Relaxed structures from a DFT study of gaseous BMe(OMe); name: methoxo(methyl)boron

They can include metastable forms and fragments. An ion may have rearranged or come apart. Learned potentials proposed many of the starting structures.

The neutral form of BMe(OMe) (1 B, 2 C, 6 H and 1 O atoms, doublet), relaxed in ωB97X-D3(BJ):
10
pbc="F F F"
B 0.376 0.364 -0.354
C 0.88 -0.187 -1.734
H 0.49 -1.19 -1.938
H 1.973 -0.22 -1.751
H 0.579 0.484 -2.544
C -0.878 0.181 1.724
O -0.425 -0.32 0.467
H -0.554 -0.508 2.506
H -0.472 1.176 1.915
H -1.968 0.221 1.708

The cation of BMe(OMe) (1 B, 2 C, 6 H and 1 O atoms, charge +1, singlet), relaxed in ωB97X-D3(BJ):
10
pbc="F F F"
B 0.363 -0.127 -0.425
C 1.313 -0.473 -1.544
H 1.636 -1.514 -1.45
H 0.816 -0.338 -2.509
H 2.192 0.179 -1.5
C -1.332 0.479 1.565
O -0.407 0.154 0.482
H -1.97 -0.391 1.696
H -0.722 0.679 2.441
H -1.889 1.354 1.242

The anion of BMe(OMe) (1 B, 2 C, 6 H and 1 O atoms, charge -1, singlet), relaxed in ωB97X-D3(BJ):
10
pbc="F F F"
B 0.604 0.198 0.55
C 1.82 0.241 -0.512
H 1.759 -0.592 -1.236
H 2.808 0.243 -0.047
H 1.72 1.181 -1.08
C -1.79 -0.256 0.496
O -0.547 -0.169 -0.156
H -2.197 -1.27 0.379
H -1.679 -0.028 1.562
H -2.497 0.453 0.043
